Relaxed structures from a DFT study of the Al-terminated θ-CuAl2(110) / 3.3 C atoms per nm² / Al2-terminated θ-CuAl2(110) junction

They can include metastable forms and reference structures, such as a clean host or a free molecule. Learned potentials proposed many of the starting structures, and made any amorphous part.

One of the parted halves (Al36C2Cu18), relaxed in r2SCAN with the first 27 atoms held:
56
Lattice="8.357 0 0 -4.0471 7.3117 0 0 0 38" pbc="T T F"
Cu 1.423 0.054 24.392
Cu -0.644 1.272 24.392
Cu 5.646 2.491 24.392
Cu 3.578 3.71 24.392
Cu 1.511 4.928 24.392
Cu -0.556 6.147 24.392
Al 5.602 0.054 25.163
Al 1.467 2.491 25.163
Al -2.668 4.928 25.163
Al 8.356 0 26.514
Al 2.848 0.108 26.514
Al 4.221 2.437 26.514
Al -1.286 2.545 26.514
Al 0.086 4.874 26.514
Al 2.936 4.983 26.514
Al 5.602 0.054 27.866
Al 1.467 2.491 27.866
Al -2.668 4.928 27.866
Cu 1.423 0.054 28.636
Cu -0.644 1.272 28.636
Cu 5.646 2.491 28.636
Cu 3.578 3.71 28.636
Cu 1.511 4.928 28.636
Cu -0.556 6.147 28.636
Al 3.535 1.272 29.406
Al -0.6 3.71 29.406
Al 3.622 6.147 29.406
Al 6.976 2.214 18.028
Al 4.317 2.768 18.027
Al 2.503 5.507 17.963
Al -3.614 6.787 17.962
C 6.984 0.227 18.101
Al 2.856 0.449 18.091
Al 0.08 4.532 18.09
C 4.309 4.754 18.101
Al 5.458 0.182 19.38
Al -2.524 4.801 19.382
Al 1.467 2.491 19.504
Cu -0.556 6.147 20.051
Cu 1.45 0.022 20.23
Cu 7.709 1.138 20.16
Cu 3.583 3.843 20.159
Cu 1.485 4.959 20.23
Cu 5.646 2.491 20.263
Al 3.521 1.327 20.942
Al -0.586 3.654 20.941
Al 3.622 6.146 21.083
Al 6.274 1.189 22.3
Al 0.786 1.313 22.277
Al 2.149 3.669 22.277
Al 5.018 3.793 22.3
Al -1.942 6.103 22.294
Al 0.829 6.19 22.293
Al 3.544 1.26 23.633
Al -0.609 3.722 23.633
Al 3.622 6.147 23.736

One of the parted halves (Al42C2Cu24), relaxed in r2SCAN with the first 27 atoms held:
68
Lattice="8.357 0 0 -4.0471 7.3117 0 0 0 38" pbc="T T F"
Cu 1.423 0.054 24.392
Cu -0.644 1.272 24.392
Cu 5.646 2.491 24.392
Cu 3.578 3.71 24.392
Cu 1.511 4.928 24.392
Cu -0.556 6.147 24.392
Al 5.602 0.054 25.163
Al 1.467 2.491 25.163
Al -2.668 4.928 25.163
Al 8.356 0 26.514
Al 2.848 0.108 26.514
Al 4.221 2.437 26.514
Al -1.286 2.545 26.514
Al 0.086 4.874 26.514
Al 2.936 4.983 26.514
Al 5.602 0.054 27.866
Al 1.467 2.491 27.866
Al -2.668 4.928 27.866
Cu 1.423 0.054 28.636
Cu -0.644 1.272 28.636
Cu 5.646 2.491 28.636
Cu 3.578 3.71 28.636
Cu 1.511 4.928 28.636
Cu -0.556 6.147 28.636
Al 3.535 1.272 29.406
Al -0.6 3.71 29.406
Al 3.622 6.147 29.406
Cu -0.648 1.272 15.24
Al -0.689 3.767 15.188
Al 3.701 6.087 15.189
Al 3.529 1.272 15.417
Cu 1.449 0.017 15.762
Cu 5.611 2.525 15.759
Cu 1.506 4.927 15.772
Cu 3.535 3.749 15.929
Cu -0.523 6.105 15.929
Al 5.683 0.06 16.23
Al 1.376 2.483 16.235
Al -2.672 4.927 16.583
Al 0.33 0.448 17.9
Al 6.728 2.096 17.896
C 0.262 2.6 17.895
C 2.748 7.255 17.891
Al 2.919 0.007 17.992
Al 4.141 2.537 17.992
Al 0.073 4.616 17.98
Al 2.94 5.24 17.98
Al -2.671 4.928 19.341
Al 5.617 0.034 19.502
Al 1.447 2.512 19.502
Cu 1.435 0.051 20.137
Cu 5.628 2.493 20.137
Cu 3.559 3.751 20.097
Cu -0.543 6.105 20.097
Cu 1.508 4.928 20.163
Cu -0.646 1.273 20.384
Al 3.532 1.272 20.895
Al -0.647 3.734 21.003
Al 3.663 6.122 21.001
Al 6.207 1.198 22.323
Al 0.859 1.347 22.322
Al 2.179 3.693 22.279
Al 4.986 3.765 22.266
Al -1.968 6.092 22.266
Al 0.84 6.163 22.279
Al 3.534 1.273 23.639
Al -0.604 3.718 23.675
Al 3.627 6.139 23.674

One of the parted halves (Al24C2Cu12), relaxed in r2SCAN with the first 21 atoms held:
38
Lattice="8.357 0 0 -4.0471 7.3117 0 0 0 38" pbc="T T F"
Al 3.536 1.273 6.5
Al -0.599 3.71 6.5
Al 3.624 6.147 6.5
Cu 1.425 0.054 7.27
Cu -0.642 1.273 7.27
Cu 5.647 2.492 7.27
Cu 3.58 3.71 7.27
Cu 1.512 4.929 7.27
Cu -0.555 6.147 7.27
Al 5.603 0.054 8.041
Al 1.469 2.492 8.041
Al -2.666 4.929 8.041
Al 0 0 9.392
Al 2.85 0.109 9.392
Al 4.222 2.437 9.392
Al -1.285 2.546 9.392
Al 0.088 4.874 9.392
Al 2.937 4.983 9.392
Al 5.603 0.054 10.744
Al 1.469 2.492 10.744
Al -2.666 4.929 10.744
Cu 5.647 2.492 11.435
Cu 1.463 0.055 11.456
Cu -0.554 1.321 11.507
Cu 3.492 3.662 11.508
Cu 1.474 4.928 11.456
Cu -0.555 6.147 11.65
Al 3.623 6.148 12.094
Al 3.698 1.225 12.293
Al -0.761 3.758 12.294
Al -2.321 5.902 13.545
Al 1.211 6.393 13.545
Al 6.546 1.478 13.647
C -0.081 2.444 13.635
C 3.019 2.539 13.636
Al 4.749 3.504 13.647
Al 1.44 1.201 13.721
Al 1.499 3.782 13.721

One of the parted halves (Al24CCu12), relaxed in r2SCAN with the first 21 atoms held:
37
Lattice="8.357 0 0 -4.0471 7.3117 0 0 0 38" pbc="T T F"
Al 3.536 1.273 6.5
Al -0.599 3.71 6.5
Al 3.624 6.147 6.5
Cu 1.425 0.054 7.27
Cu -0.642 1.273 7.27
Cu 5.647 2.492 7.27
Cu 3.58 3.71 7.27
Cu 1.512 4.929 7.27
Cu -0.555 6.147 7.27
Al 5.603 0.054 8.041
Al 1.469 2.492 8.041
Al -2.666 4.929 8.041
Al 0 0 9.392
Al 2.85 0.109 9.392
Al 4.222 2.437 9.392
Al -1.285 2.546 9.392
Al 0.088 4.874 9.392
Al 2.937 4.983 9.392
Al 5.603 0.054 10.744
Al 1.469 2.492 10.744
Al -2.666 4.929 10.744
Cu -0.631 1.276 11.396
Cu 5.633 2.479 11.532
Cu 3.556 3.727 11.533
Cu 1.505 4.983 11.463
Cu -0.568 6.152 11.508
Cu 1.424 0.045 11.62
Al -0.565 3.683 12.167
Al 3.459 1.292 12.286
Al 3.602 6.166 12.268
Al -2.131 5.6 13.483
Al 6.725 1.167 13.642
Al 0.865 1.611 13.558
Al 2.051 4.056 13.709
Al 0.682 6.516 13.661
C 4.797 1.279 13.771
Al 4.638 3.285 13.829

One of the parted halves (Al42CCu24), relaxed in r2SCAN with the first 27 atoms held:
67
Lattice="8.357 0 0 -4.0471 7.3117 0 0 0 38" pbc="T T F"
Cu 1.423 0.054 24.392
Cu -0.644 1.272 24.392
Cu 5.646 2.491 24.392
Cu 3.578 3.71 24.392
Cu 1.511 4.928 24.392
Cu -0.556 6.147 24.392
Al 5.602 0.054 25.163
Al 1.467 2.491 25.163
Al -2.668 4.928 25.163
Al 8.356 0 26.514
Al 2.848 0.108 26.514
Al 4.221 2.437 26.514
Al -1.286 2.545 26.514
Al 0.086 4.874 26.514
Al 2.936 4.983 26.514
Al 5.602 0.054 27.866
Al 1.467 2.491 27.866
Al -2.668 4.928 27.866
Cu 1.423 0.054 28.636
Cu -0.644 1.272 28.636
Cu 5.646 2.491 28.636
Cu 3.578 3.71 28.636
Cu 1.511 4.928 28.636
Cu -0.556 6.147 28.636
Al 3.535 1.272 29.406
Al -0.6 3.71 29.406
Al 3.622 6.147 29.406
Al 3.657 1.196 15.384
Al -0.448 3.618 15.367
Al 3.734 6.078 15.634
Cu 1.541 0.055 15.847
Cu 3.631 3.601 15.846
Cu -0.566 1.224 15.941
Cu 5.738 2.44 15.892
Cu 1.59 4.88 15.943
Cu -0.469 6.087 15.893
Al -2.501 4.826 16.378
Al 5.657 0.019 16.673
Al 1.578 2.422 16.703
C 4.634 5.555 17.726
Al 2.955 0.078 18.027
Al 4.296 2.356 18.026
Al -1.261 2.517 18.03
Al 0.123 4.861 18.031
Al 0.116 0.171 18.069
Al 2.848 4.797 18.069
Al -2.706 4.95 19.334
Al 5.61 0.048 19.387
Al 1.498 2.471 19.404
Cu 5.67 2.521 20.14
Cu -0.572 6.109 20.139
Cu 1.455 0.062 20.221
Cu -0.634 1.254 20.18
Cu 3.586 3.677 20.218
Cu 1.532 4.927 20.179
Al 3.571 1.251 20.924
Al -0.583 3.699 20.893
Al 3.615 6.15 20.996
Al 6.289 1.22 22.278
Al 0.782 1.334 22.305
Al 2.149 3.652 22.304
Al 5.015 3.762 22.292
Al -1.973 6.082 22.292
Al 0.867 6.199 22.277
Al 3.537 1.271 23.639
Al -0.604 3.712 23.637
Al 3.621 6.148 23.677

One of the parted halves (Al24C2Cu12), relaxed in r2SCAN with the first 21 atoms held:
38
Lattice="8.357 0 0 -4.0471 7.3117 0 0 0 38" pbc="T T F"
Al 3.536 1.273 6.5
Al -0.599 3.71 6.5
Al 3.624 6.147 6.5
Cu 1.425 0.054 7.27
Cu -0.642 1.273 7.27
Cu 5.647 2.492 7.27
Cu 3.58 3.71 7.27
Cu 1.512 4.929 7.27
Cu -0.555 6.147 7.27
Al 5.603 0.054 8.041
Al 1.469 2.492 8.041
Al -2.666 4.929 8.041
Al 0 0 9.392
Al 2.85 0.109 9.392
Al 4.222 2.437 9.392
Al -1.285 2.546 9.392
Al 0.088 4.874 9.392
Al 2.937 4.983 9.392
Al 5.603 0.054 10.744
Al 1.469 2.492 10.744
Al -2.666 4.929 10.744
Cu 1.512 4.928 11.435
Cu 1.387 0.053 11.456
Cu 5.685 2.492 11.456
Cu 3.668 3.758 11.508
Cu -0.643 6.099 11.508
Cu -0.642 1.273 11.649
Al 3.536 1.273 12.093
Al -0.438 3.661 12.294
Al 3.462 6.195 12.291
Al 5.946 1.026 13.543
Al 1.126 1.518 13.544
Al 2.411 3.919 13.648
C 4.14 4.883 13.636
C -1.119 4.972 13.637
Al 0.611 5.94 13.65
Al 5.658 3.637 13.72
Al -2.636 6.218 13.72

One of the parted halves (Al42Cu24), relaxed in r2SCAN with the first 27 atoms held:
66
Lattice="8.357 0 0 -4.0471 7.3117 0 0 0 38" pbc="T T F"
Cu 1.423 0.054 24.392
Cu -0.644 1.272 24.392
Cu 5.646 2.491 24.392
Cu 3.578 3.71 24.392
Cu 1.511 4.928 24.392
Cu -0.556 6.147 24.392
Al 5.602 0.054 25.163
Al 1.467 2.491 25.163
Al -2.668 4.928 25.163
Al 8.356 0 26.514
Al 2.848 0.108 26.514
Al 4.221 2.437 26.514
Al -1.286 2.545 26.514
Al 0.086 4.874 26.514
Al 2.936 4.983 26.514
Al 5.602 0.054 27.866
Al 1.467 2.491 27.866
Al -2.668 4.928 27.866
Cu 1.423 0.054 28.636
Cu -0.644 1.272 28.636
Cu 5.646 2.491 28.636
Cu 3.578 3.71 28.636
Cu 1.511 4.928 28.636
Cu -0.556 6.147 28.636
Al 3.535 1.272 29.406
Al -0.6 3.71 29.406
Al 3.622 6.147 29.406
Al 3.536 1.27 15.468
Al -0.598 3.707 15.468
Al 3.624 6.145 15.467
Cu 1.425 0.051 15.973
Cu -0.642 1.27 15.973
Cu 5.648 2.489 15.973
Cu 3.58 3.707 15.973
Cu 1.513 4.926 15.973
Cu -0.555 6.144 15.973
Al 5.604 0.052 16.693
Al 1.469 2.489 16.693
Al -2.666 4.926 16.693
Al 0.007 0.011 18.088
Al 2.842 0.093 18.088
Al 4.23 2.448 18.088
Al -1.293 2.53 18.088
Al 0.095 4.884 18.088
Al 2.93 4.968 18.088
Al 5.603 0.052 19.407
Al 1.468 2.489 19.407
Al -2.666 4.926 19.407
Cu 1.424 0.052 20.195
Cu -0.643 1.271 20.195
Cu 5.647 2.49 20.195
Cu 3.579 3.708 20.195
Cu 1.512 4.927 20.195
Cu -0.555 6.145 20.195
Al 3.536 1.271 20.927
Al -0.599 3.708 20.928
Al 3.624 6.145 20.928
Al 6.286 1.213 22.295
Al 0.784 1.331 22.295
Al 2.152 3.651 22.295
Al 5.006 3.768 22.295
Al -1.983 6.088 22.295
Al 0.872 6.205 22.295
Al 3.534 1.272 23.646
Al -0.6 3.71 23.646
Al 3.622 6.147 23.646

One of the parted halves (Al42C2Cu24), relaxed in r2SCAN with the first 27 atoms held:
68
Lattice="8.357 0 0 -4.0471 7.3117 0 0 0 38" pbc="T T F"
Cu 1.423 0.054 24.392
Cu -0.644 1.272 24.392
Cu 5.646 2.491 24.392
Cu 3.578 3.71 24.392
Cu 1.511 4.928 24.392
Cu -0.556 6.147 24.392
Al 5.602 0.054 25.163
Al 1.467 2.491 25.163
Al -2.668 4.928 25.163
Al 8.356 0 26.514
Al 2.848 0.108 26.514
Al 4.221 2.437 26.514
Al -1.286 2.545 26.514
Al 0.086 4.874 26.514
Al 2.936 4.983 26.514
Al 5.602 0.054 27.866
Al 1.467 2.491 27.866
Al -2.668 4.928 27.866
Cu 1.423 0.054 28.636
Cu -0.644 1.272 28.636
Cu 5.646 2.491 28.636
Cu 3.578 3.71 28.636
Cu 1.511 4.928 28.636
Cu -0.556 6.147 28.636
Al 3.535 1.272 29.406
Al -0.6 3.71 29.406
Al 3.622 6.147 29.406
Cu 1.421 0.055 15.237
Al 3.625 1.228 15.188
Al 3.528 6.192 15.191
Al -0.601 3.71 15.415
Cu -0.692 1.282 15.762
Cu 3.575 3.708 15.774
Cu -0.512 6.139 15.76
Cu 5.59 2.506 15.929
Cu 1.563 4.914 15.931
Al 1.499 2.411 16.234
Al -2.704 5.007 16.225
Al 5.599 0.055 16.583
Al 0.225 0.507 17.898
C 2.139 1.492 17.896
C 5.016 5.921 17.89
Al -1.427 6.907 17.897
Al 3.996 2.301 17.981
Al -1.409 2.561 17.991
Al 0.208 4.855 17.992
Al 3.161 5.114 17.98
Al 5.603 0.053 19.34
Al 1.492 2.486 19.505
Al -2.692 4.934 19.503
Cu -0.653 1.283 20.137
Cu 5.602 2.484 20.095
Cu 1.555 4.934 20.097
Cu -0.547 6.134 20.137
Cu 3.579 3.709 20.162
Cu 1.426 0.055 20.384
Al -0.601 3.709 20.895
Al 3.579 1.246 21.002
Al 3.581 6.173 20.999
Al 6.281 1.231 22.266
Al 0.76 1.406 22.322
Al 2.174 3.697 22.279
Al 4.984 3.722 22.279
Al -1.96 6.014 22.322
Al 0.877 6.188 22.266
Al -0.6 3.709 23.639
Al 3.544 1.273 23.675
Al 3.613 6.147 23.672

One of the parted halves (Al24CCu12), relaxed in r2SCAN with the first 21 atoms held:
37
Lattice="8.357 0 0 -4.0471 7.3117 0 0 0 38" pbc="T T F"
Al 3.536 1.273 6.5
Al -0.599 3.71 6.5
Al 3.624 6.147 6.5
Cu 1.425 0.054 7.27
Cu -0.642 1.273 7.27
Cu 5.647 2.492 7.27
Cu 3.58 3.71 7.27
Cu 1.512 4.929 7.27
Cu -0.555 6.147 7.27
Al 5.603 0.054 8.041
Al 1.469 2.492 8.041
Al -2.666 4.929 8.041
Al 0 0 9.392
Al 2.85 0.109 9.392
Al 4.222 2.437 9.392
Al -1.285 2.546 9.392
Al 0.088 4.874 9.392
Al 2.937 4.983 9.392
Al 5.603 0.054 10.744
Al 1.469 2.492 10.744
Al -2.666 4.929 10.744
Cu -0.542 6.151 11.397
Cu 1.409 0.039 11.538
Cu -0.667 1.291 11.53
Cu 5.639 2.546 11.464
Cu 3.566 3.716 11.505
Cu 1.511 4.918 11.621
Al 3.569 1.246 12.167
Al -0.62 3.729 12.266
Al 3.544 6.169 12.284
Al 2.014 3.172 13.487
Al -1.539 6.042 13.648
Al 0.955 6.488 13.558
Al 6.19 1.621 13.709
Al 4.822 4.08 13.653
Al 0.42 0.858 13.823
C 4.891 6.163 13.757

One of the parted halves (Al42CCu24), relaxed in r2SCAN with the first 27 atoms held:
67
Lattice="8.357 0 0 -4.0471 7.3117 0 0 0 38" pbc="T T F"
Cu 1.423 0.054 24.392
Cu -0.644 1.272 24.392
Cu 5.646 2.491 24.392
Cu 3.578 3.71 24.392
Cu 1.511 4.928 24.392
Cu -0.556 6.147 24.392
Al 5.602 0.054 25.163
Al 1.467 2.491 25.163
Al -2.668 4.928 25.163
Al 8.356 0 26.514
Al 2.848 0.108 26.514
Al 4.221 2.437 26.514
Al -1.286 2.545 26.514
Al 0.086 4.874 26.514
Al 2.936 4.983 26.514
Al 5.602 0.054 27.866
Al 1.467 2.491 27.866
Al -2.668 4.928 27.866
Cu 1.423 0.054 28.636
Cu -0.644 1.272 28.636
Cu 5.646 2.491 28.636
Cu 3.578 3.71 28.636
Cu 1.511 4.928 28.636
Cu -0.556 6.147 28.636
Al 3.535 1.272 29.406
Al -0.6 3.71 29.406
Al 3.622 6.147 29.406
Al 3.655 6.139 15.282
Al 3.501 1.36 15.432
Al -0.641 3.752 15.429
Cu -0.622 1.304 15.67
Cu 1.445 0.076 15.873
Cu 5.615 2.555 15.884
Cu 1.481 4.925 15.917
Cu -0.542 6.186 15.947
Cu 3.554 3.795 15.99
Al 5.612 0.091 16.324
Al 1.412 2.5 16.664
Al -2.677 4.981 16.665
C 2.731 7.248 17.938
Al 0.345 0.049 18.03
Al 2.957 0.152 18.048
Al 6.969 2.209 17.971
Al 4.182 2.563 18.045
Al -0.005 4.791 18.051
Al 2.883 5.169 18.051
Al 1.449 2.497 19.391
Al -2.667 4.963 19.385
Al 5.579 0.075 19.523
Cu 5.642 2.52 20.14
Cu 3.569 3.776 20.148
Cu -0.545 6.167 20.148
Cu 1.44 0.072 20.214
Cu 1.487 4.921 20.159
Cu -0.622 1.303 20.269
Al 3.518 1.331 20.919
Al -0.616 3.734 20.929
Al 3.65 6.15 21.018
Al 6.257 1.215 22.29
Al 0.822 1.349 22.325
Al 2.164 3.683 22.284
Al 5 3.769 22.279
Al -1.968 6.09 22.29
Al 0.864 6.193 22.288
Al 3.54 1.272 23.642
Al -0.601 3.712 23.641
Al 3.621 6.141 23.688
